Relaxed structures: Fm-3m VH2(111) on R-3m Pt2Te3(0001)

13 cells of VH2(111) on 7 of Pt2Te3(0001), with [13-4] along [41-50]; the film is strained by −0.4% and −0.4% in the plane and +0.2% along its normal. The learned potential PET-MAD placed the film on the substrate, for up to three pairs of terminations. DFT then relaxed up to 6 Å on each side of the interface, with the rest of the substrate held and the rest of the film rigid, and the same atoms of each slab alone.

The interface (104 H, 28 Pt, 42 Te and 52 V atoms), relaxed in r2SCAN+rVV10:
226
Lattice="-2.0068 10.4278 0 -8.0274 -6.9519 0 0 0 38.4" pbc="T T F"
Te -8.038 -4.639 6.526
Te -6.031 -1.163 6.526
Te -2.017 -1.163 6.526
Te -8.038 2.313 6.526
Te -4.024 2.313 6.526
Te -6.031 5.789 6.526
Te -2.017 5.789 6.526
Pt -8.037 -2.323 7.921
Pt -4.024 -2.323 7.921
Pt -6.03 1.153 7.921
Pt -2.017 1.153 7.921
Pt -8.037 4.629 7.921
Pt -4.024 4.629 7.921
Pt -2.017 8.105 7.921
Te -6.032 -3.48 9.296
Te -8.038 -0.004 9.296
Te -4.025 -0.004 9.296
Te -0.011 -0.004 9.296
Te -6.032 3.472 9.296
Te -2.018 3.472 9.296
Te -4.025 6.948 9.296
Te -8.027 -4.635 11.993
Te -6.021 -1.159 11.993
Te -2.007 -1.159 11.993
Te -8.027 2.317 11.993
Te -4.014 2.317 11.993
Te -6.021 5.793 11.993
Te -2.007 5.793 11.993
Pt -8.027 -2.317 13.198
Pt -4.014 -2.317 13.198
Pt -6.021 1.159 13.198
Pt -2.007 1.159 13.198
Pt -8.027 4.635 13.198
Pt -4.014 4.635 13.198
Pt -2.007 8.11 13.198
Pt -6.021 -3.476 14.666
Pt -8.027 0 14.666
Pt -4.014 0 14.666
Pt 0 0 14.666
Pt -6.021 3.476 14.666
Pt -2.007 3.476 14.666
Pt -4.014 6.952 14.666
Te -8.027 -4.635 15.871
Te -6.021 -1.159 15.871
Te -2.007 -1.159 15.871
Te -8.027 2.317 15.871
Te -4.014 2.317 15.871
Te -6.021 5.793 15.871
Te -2.007 5.793 15.871
Te -2.013 8.109 18.326
Te -8.02 -2.359 18.479
Te -4.063 -2.304 18.468
Te -5.985 1.171 18.489
Te -2.039 1.185 18.478
Te -4.034 4.595 18.482
Te -8.005 4.668 18.474
Pt -4.011 6.965 19.745
Pt -8.041 0.008 19.755
Pt -2.009 10.422 19.75
Pt -6.021 -3.471 19.935
Pt -4.02 0.006 19.913
Pt -6.018 3.479 19.921
Pt -2.013 3.473 19.913
Te -1.928 -1.191 21.137
Te -8.107 2.27 21.145
Te -2.024 5.892 21.142
Te -7.994 -4.713 21.269
Te -6.11 -1.144 21.279
Te -5.961 5.875 21.26
Te -3.991 2.311 21.366
H -8.6 0.19 23.232
H -3.602 7.349 23.23
H -1.909 9.872 23.227
H -6.17 -5.157 23.363
H -4.517 -2.746 23.36
H -7.437 -2.512 23.365
H -2.888 -0.301 23.373
H -6.886 2.64 23.388
H -2.338 4.638 23.387
H -5.669 0.009 23.47
H -1.217 2.075 23.457
H -5.233 4.89 23.469
H -4.048 2.328 23.736
V -8.485 1.932 23.88
V -2.152 6.377 23.884
V -3.474 9.103 23.878
V -7.765 -5.793 23.952
V -7.198 -0.815 23.959
V -5.17 6.629 23.953
V -6.043 -3.475 24.128
V -4.361 -1.075 24.11
V -2.682 1.336 24.136
V -0.936 3.745 24.116
V -6.819 4.294 24.127
V -5.583 1.643 24.158
V -3.856 4 24.153
H -2.95 -2.094 24.548
H -2.028 8.121 24.458
H -7.582 -4.179 24.619
H -5.89 -1.787 24.62
H -8.778 -1.48 24.553
H -1.248 0.339 24.552
H -7.163 0.902 24.557
H -8.41 3.596 24.552
H -3.703 5.739 24.556
H -6.662 5.98 24.619
H -4.216 0.612 24.658
H -2.465 3.023 24.659
H -5.426 3.334 24.665
H -8.523 1.89 25.713
H -2.168 6.44 25.713
H -3.411 9.091 25.709
H -7.743 -5.872 25.762
H -4.342 -1.066 25.85
H -7.272 -0.784 25.766
H -5.106 6.694 25.763
H -6.037 -3.462 25.857
H -2.64 1.345 25.879
H -5.575 1.618 25.894
H -0.934 3.756 25.853
H -3.872 4.024 25.89
H -6.814 4.299 25.861
V -2.024 8.123 26.313
V -7.579 -4.191 26.406
V -2.934 -2.041 26.364
V -5.893 -1.767 26.41
V -8.821 -1.491 26.365
V -1.24 0.345 26.361
V -4.182 0.623 26.433
V -7.144 0.907 26.362
V -2.475 3.044 26.433
V -5.428 3.317 26.437
V -8.363 3.568 26.364
V -3.707 5.736 26.361
V -6.644 5.994 26.408
H -6.186 -5.171 27.005
H -4.481 -2.739 27.005
H -7.441 -2.481 27.005
H -2.776 -0.362 27.005
H -5.752 -0.071 27.006
H -8.683 0.201 26.981
H -1.089 2.036 27.005
H -4.029 2.327 27.017
H -6.987 2.591 27.006
H -9.896 2.841 26.98
H -2.326 4.757 27.006
H -5.246 5.023 27.006
H -3.547 7.421 26.981
H -7.582 -4.172 28.214
H -2.95 -2.033 28.214
H -5.883 -1.765 28.214
H -8.816 -1.498 28.214
H -1.252 0.374 28.214
H -4.185 0.641 28.214
H -7.118 0.909 28.214
H -2.487 3.048 28.214
H -5.42 3.315 28.214
H -8.353 3.582 28.214
H -3.722 5.721 28.214
H -6.655 5.989 28.214
H -2.024 8.128 28.214
V -6.192 -5.151 28.811
V -4.494 -2.744 28.811
V -7.427 -2.477 28.811
V -2.796 -0.338 28.811
V -5.729 -0.07 28.811
V -8.662 0.197 28.811
V -1.098 2.068 28.811
V -4.031 2.336 28.811
V -6.964 2.603 28.811
V -9.897 2.871 28.811
V -2.333 4.742 28.811
V -5.266 5.01 28.811
V -3.568 7.416 28.811
H -7.735 -5.865 29.425
H -6.037 -3.458 29.425
H -4.339 -1.052 29.425
H -7.272 -0.785 29.425
H -2.641 1.354 29.425
H -5.574 1.622 29.425
H -8.507 1.889 29.425
H -0.943 3.761 29.425
H -3.876 4.028 29.425
H -6.809 4.295 29.425
H -2.178 6.434 29.425
H -5.111 6.702 29.425
H -3.413 9.108 29.425
H -6.191 -5.159 30.632
H -4.492 -2.752 30.632
H -7.425 -2.485 30.632
H -2.794 -0.346 30.632
H -5.727 -0.078 30.632
H -8.66 0.189 30.632
H -1.096 2.061 30.632
H -4.029 2.328 30.632
H -6.962 2.595 30.632
H -9.895 2.863 30.632
H -2.331 4.734 30.632
H -5.264 5.002 30.632
H -3.566 7.408 30.632
V -7.732 -5.872 31.164
V -6.034 -3.465 31.164
V -4.336 -1.059 31.164
V -7.269 -0.791 31.164
V -2.638 1.348 31.164
V -5.571 1.615 31.164
V -8.504 1.882 31.164
V -0.939 3.754 31.164
V -3.873 4.021 31.164
V -6.806 4.289 31.164
V -2.174 6.428 31.164
V -5.107 6.695 31.164
V -3.409 9.102 31.164
H -7.578 -4.179 31.939
H -2.947 -2.04 31.939
H -5.88 -1.773 31.939
H -8.813 -1.506 31.939
H -1.249 0.366 31.939
H -4.182 0.633 31.939
H -7.115 0.901 31.939
H -2.484 3.04 31.939
H -5.417 3.307 31.939
H -8.35 3.575 31.939
H -3.719 5.714 31.939
H -6.652 5.981 31.939
H -2.021 8.12 31.939

The strained slab of Fm-3m VH2(111) alone (104 H and 52 V atoms), relaxed in r2SCAN+rVV10:
156
Lattice="-2.0068 10.4278 0 -8.0274 -6.9519 0 0 0 22.4" pbc="T T F"
H -6.182 -5.172 6.805
H -4.484 -2.765 6.805
H -7.417 -2.498 6.805
H -2.786 -0.359 6.805
H -5.719 -0.091 6.805
H -8.652 0.176 6.805
H -1.087 2.048 6.805
H -4.021 2.315 6.805
H -6.954 2.582 6.805
H -9.887 2.85 6.805
H -2.322 4.722 6.805
H -5.256 4.989 6.805
H -3.558 7.395 6.805
V -7.726 -5.884 7.632
V -6.028 -3.477 7.632
V -4.33 -1.071 7.632
V -7.263 -0.804 7.632
V -2.631 1.335 7.632
V -5.565 1.603 7.633
V -8.498 1.87 7.632
V -0.933 3.742 7.632
V -3.866 4.009 7.632
V -6.8 4.277 7.632
V -2.169 6.416 7.632
V -5.102 6.683 7.632
V -3.403 9.09 7.632
H -7.571 -4.191 8.169
H -2.94 -2.051 8.169
H -5.873 -1.784 8.169
H -8.806 -1.517 8.169
H -1.242 0.355 8.169
H -4.175 0.622 8.169
H -7.108 0.89 8.169
H -2.477 3.029 8.169
H -5.41 3.296 8.169
H -8.343 3.563 8.169
H -3.712 5.703 8.169
H -6.645 5.97 8.169
H -2.014 8.109 8.169
H -7.726 -5.876 9.383
H -6.028 -3.469 9.383
H -4.33 -1.063 9.383
H -7.263 -0.796 9.383
H -2.631 1.343 9.383
H -5.565 1.611 9.383
H -8.498 1.878 9.383
H -0.933 3.75 9.383
H -3.866 4.017 9.383
H -6.8 4.285 9.383
H -2.168 6.424 9.383
H -5.101 6.691 9.383
H -3.403 9.097 9.383
V -7.571 -4.183 9.993
V -2.94 -2.044 9.993
V -5.873 -1.777 9.993
V -8.806 -1.509 9.992
V -1.242 0.362 9.992
V -4.175 0.63 9.993
V -7.108 0.897 9.993
V -2.477 3.036 9.993
V -5.41 3.304 9.993
V -8.343 3.571 9.993
V -3.712 5.71 9.993
V -6.645 5.977 9.993
V -2.014 8.116 9.992
H -6.182 -5.164 10.594
H -4.484 -2.758 10.594
H -7.417 -2.49 10.594
H -2.785 -0.351 10.594
H -5.719 -0.084 10.594
H -8.652 0.184 10.594
H -1.087 2.055 10.594
H -4.021 2.323 10.594
H -6.954 2.59 10.594
H -9.887 2.857 10.594
H -2.323 4.729 10.594
H -5.256 4.997 10.594
H -3.558 7.403 10.594
H -7.574 -4.178 11.806
H -2.942 -2.039 11.806
H -5.875 -1.772 11.806
H -8.809 -1.504 11.806
H -1.244 0.367 11.806
H -4.177 0.635 11.806
H -7.11 0.902 11.806
H -2.479 3.041 11.806
H -5.412 3.309 11.806
H -8.345 3.576 11.806
H -3.714 5.715 11.806
H -6.647 5.982 11.806
H -2.016 8.121 11.806
V -6.184 -5.157 12.403
V -4.486 -2.751 12.403
V -7.419 -2.483 12.403
V -2.788 -0.344 12.403
V -5.721 -0.077 12.403
V -8.654 0.191 12.403
V -1.09 2.062 12.403
V -4.023 2.33 12.403
V -6.956 2.597 12.403
V -9.889 2.864 12.403
V -2.325 4.736 12.403
V -5.258 5.003 12.403
V -3.56 7.41 12.403
H -7.727 -5.871 13.016
H -6.029 -3.465 13.016
H -4.331 -1.059 13.016
H -7.264 -0.791 13.016
H -2.633 1.348 13.016
H -5.566 1.615 13.016
H -8.499 1.883 13.016
H -0.935 3.754 13.016
H -3.868 4.022 13.016
H -6.801 4.289 13.016
H -2.17 6.428 13.016
H -5.103 6.696 13.016
H -3.405 9.102 13.016
H -6.183 -5.165 14.224
H -4.484 -2.759 14.224
H -7.417 -2.491 14.224
H -2.786 -0.352 14.224
H -5.719 -0.085 14.224
H -8.652 0.183 14.224
H -1.088 2.054 14.224
H -4.021 2.322 14.224
H -6.954 2.589 14.224
H -9.887 2.856 14.224
H -2.323 4.728 14.224
H -5.256 4.995 14.224
H -3.558 7.402 14.224
V -7.724 -5.878 14.756
V -6.026 -3.471 14.756
V -4.328 -1.065 14.756
V -7.261 -0.798 14.756
V -2.63 1.341 14.756
V -5.563 1.609 14.756
V -8.496 1.876 14.756
V -0.931 3.748 14.756
V -3.865 4.015 14.756
V -6.798 4.282 14.756
V -2.166 6.422 14.756
V -5.099 6.689 14.756
V -3.401 9.095 14.756
H -7.57 -4.186 15.531
H -2.939 -2.047 15.531
H -5.872 -1.779 15.531
H -8.805 -1.512 15.531
H -1.241 0.36 15.531
H -4.174 0.627 15.531
H -7.107 0.894 15.531
H -2.476 3.033 15.531
H -5.409 3.301 15.531
H -8.342 3.568 15.531
H -3.711 5.707 15.531
H -6.644 5.975 15.531
H -2.013 8.114 15.531
